Relaxed point defects in Cu2P7 (C2/m)

Each is one defect in a periodic cell, named by the atoms that it adds and removes. Nearby atoms may have rearranged, and its site needn't be the most stable one. Unless it was free, the lattice is the bulk crystal's, which may come from another functional.

Sb in place of one P atom (Cu24P83Sb, charge -2), loosely relaxed in r2SCAN:
108
Lattice="-6.3229 10.8644 -0.0012 -6.3229 -10.8644 -0.0012 -4.4103 0 13.9659" pbc="T T T"
P -5.198 -5.48 0.232
P -11.527 -1.977 0.229
P -5.248 -1.721 0.249
P -5.236 1.691 0.234
Sb -11.543 1.779 0.214
P -5.261 5.52 0.245
Cu -8.426 -3.647 0.474
Cu -2.167 -0.064 0.485
Cu -8.387 3.623 0.503
P -8.59 -7.21 0.6
P -8.436 -0.034 0.608
P -8.498 7.252 0.583
P -11.869 -2.482 2.343
P -5.568 -1.124 2.343
P -5.544 1.144 2.348
P -5.566 6.1 2.344
P -5.518 -5.981 2.359
P -5.633 -8.219 2.525
P -2.229 0.003 2.849
Cu -8.726 -7.222 2.877
P -8.55 -3.61 2.853
Cu -8.768 0.032 2.865
P -8.548 3.624 2.858
Cu -8.7 7.276 2.866
P -9.917 -5.304 3.135
P -9.914 -1.903 3.127
P -3.589 -1.689 3.121
P -3.581 1.723 3.132
P -9.862 5.366 3.135
P -9.956 1.965 3.151
P -7.544 -7.216 4.958
Cu -7.474 -3.607 4.97
Cu -13.788 0.012 4.972
P -7.545 0.014 4.954
Cu -7.477 3.631 4.978
P -7.531 7.259 4.963
P -10.538 -5.373 5.272
P -10.546 -1.854 5.265
P -4.214 -1.748 5.26
P -4.222 1.776 5.261
P -10.526 1.879 5.297
P -10.533 5.402 5.259
P -5.295 -3.606 5.68
P -11.615 0.01 5.681
P -5.304 3.63 5.698
P -8.429 -9.004 5.871
P -8.429 -5.452 5.907
P -8.429 -1.768 5.883
Cu -5.435 0.01 5.949
P -8.428 1.783 5.9
P -8.423 5.48 5.89
P -8.428 9.026 5.892
Cu -11.759 -3.621 5.958
Cu -11.762 3.639 5.951
Cu -5.288 -3.618 7.988
Cu -11.643 -0.003 7.997
Cu -5.299 3.622 8.015
P -8.638 -9.02 8.064
P -8.631 -5.465 8.091
P -8.628 -1.778 8.061
P -8.632 1.769 8.066
P -8.632 5.458 8.069
P -8.63 9.016 8.074
P -11.753 -3.635 8.273
P -5.448 -0.004 8.267
P -11.765 3.62 8.257
P -6.507 -5.379 8.679
P -6.517 -1.87 8.69
P -12.833 -1.782 8.685
P -12.853 1.76 8.691
P -6.53 1.855 8.692
P -6.523 5.372 8.702
P -9.52 -7.249 9.009
Cu -9.583 -3.62 8.998
P -9.535 -0.011 8.984
Cu -3.278 -0.009 8.976
Cu -9.601 3.608 8.977
P -9.518 7.234 8.997
P -7.134 -5.32 10.81
P -7.136 -1.922 10.839
P -13.465 -1.746 10.811
P -13.478 1.685 10.829
P -7.212 1.901 10.8
P -7.153 5.299 10.842
Cu -8.317 -7.24 11.055
P -8.496 -3.615 11.11
P -14.819 -0.043 11.072
Cu -8.353 -0.02 11.08
P -8.549 3.621 11.088
Cu -8.334 7.214 11.098
P -11.52 -6.145 11.649
P -5.165 -2.48 11.617
P -11.51 -1.16 11.604
P -11.5 1.109 11.615
P -5.281 2.444 11.643
P -11.502 6.093 11.609
P -8.462 -7.073 13.329
P -8.618 -0.034 13.349
Cu -14.789 -0.247 13.38
P -8.57 7.192 13.37
Cu -8.611 -3.588 13.459
Cu -8.693 3.622 13.456
P -11.827 -5.566 13.745
P -5.487 -1.922 13.717
P -11.82 -1.734 13.714
P -11.814 1.691 13.712
P -5.769 1.908 13.707
P -11.839 5.551 13.719

Sb in place of one P atom (Cu24P83Sb), relaxed in r2SCAN:
108
Lattice="-6.3229 10.8644 -0.0012 -6.3229 -10.8644 -0.0012 -4.4103 0 13.9659" pbc="T T T"
P -5.241 1.695 0.242
P -5.238 -5.539 0.256
P -11.56 -1.917 0.254
P -5.235 -1.711 0.256
P -11.555 1.917 0.267
P -5.238 5.54 0.259
Cu -2.112 -0.001 0.434
Cu -8.444 -3.621 0.457
Cu -8.434 3.622 0.457
P -8.459 -7.241 0.586
P -8.448 -0.005 0.62
P -8.455 7.248 0.598
P -5.569 1.132 2.336
P -5.551 -6.093 2.363
P -11.888 -2.48 2.36
P -5.562 -1.145 2.358
P -11.884 2.495 2.369
P -5.568 6.111 2.363
Cu -8.752 -7.225 2.825
P -8.549 -3.618 2.849
P -2.228 -0.011 2.802
P -8.541 3.617 2.847
Cu -8.746 0.001 2.877
Cu -8.728 7.244 2.866
P -9.919 -5.311 3.123
P -9.913 -1.923 3.129
P -3.587 -1.7 3.119
P -3.597 1.695 3.057
P -9.913 1.926 3.134
P -9.897 5.319 3.125
P -7.516 -7.182 4.883
Cu -13.751 -0.014 4.891
Cu -7.464 -3.604 4.969
P -7.53 0.008 4.971
Cu -7.459 3.623 4.969
P -7.537 7.257 4.971
P -4.188 1.757 5.185
P -10.534 -5.377 5.264
P -10.532 -1.866 5.269
P -4.206 -1.746 5.263
P -10.535 1.87 5.274
P -10.526 5.384 5.263
P -8.386 -8.998 5.699
P -5.279 -3.615 5.668
P -11.603 -0.004 5.686
P -5.27 3.611 5.665
P -8.424 -5.452 5.883
P -8.427 -1.769 5.896
P -8.424 1.785 5.894
P -8.419 5.468 5.888
P -8.422 9.045 5.893
Cu -11.76 -3.624 5.959
Cu -5.413 0.015 5.961
Cu -11.76 3.63 5.952
Cu -5.296 -3.634 7.985
Cu -11.596 -0.031 8.008
Cu -5.323 3.626 7.986
Sb -8.833 -9.107 8.113
P -8.631 -5.391 8.067
P -8.657 -1.767 8.069
P -8.621 1.781 8.071
P -8.64 5.448 8.062
P -8.642 8.986 8.084
P -11.779 -3.626 8.277
P -5.482 -0.057 8.29
P -11.755 3.628 8.279
P -6.519 -5.382 8.69
P -6.558 -1.906 8.68
P -12.851 -1.764 8.7
P -12.749 1.737 8.746
P -6.514 1.851 8.7
P -6.544 5.379 8.681
Cu -9.614 -3.582 9.012
P -9.507 0.004 9.006
Cu -9.584 3.617 8.997
P -9.529 7.214 8.994
P -9.614 -7.006 9.147
Cu -3.433 -0.276 9.256
P -7.132 -5.311 10.833
P -7.147 -1.932 10.825
P -13.456 -1.714 10.847
P -13.435 1.697 10.849
P -7.139 1.925 10.84
P -7.151 5.315 10.826
Cu -8.271 -7.231 11.14
P -8.513 -3.623 11.118
Cu -8.3 -0.003 11.095
P -8.511 3.619 11.114
Cu -8.324 7.233 11.095
P -14.802 -0.02 11.173
P -11.503 -6.082 11.608
P -5.172 -2.484 11.591
P -11.484 -1.148 11.609
P -11.485 1.131 11.629
P -5.165 2.504 11.597
P -11.487 6.106 11.597
P -8.602 -0.008 13.35
P -8.593 -7.244 13.377
P -8.6 7.243 13.361
Cu -8.615 -3.625 13.51
Cu -14.931 -0.001 13.529
Cu -8.62 3.621 13.506
P -11.826 -5.532 13.711
P -5.495 -1.915 13.696
P -11.816 -1.707 13.714
P -11.818 1.697 13.718
P -5.489 1.922 13.7
P -11.817 5.544 13.704
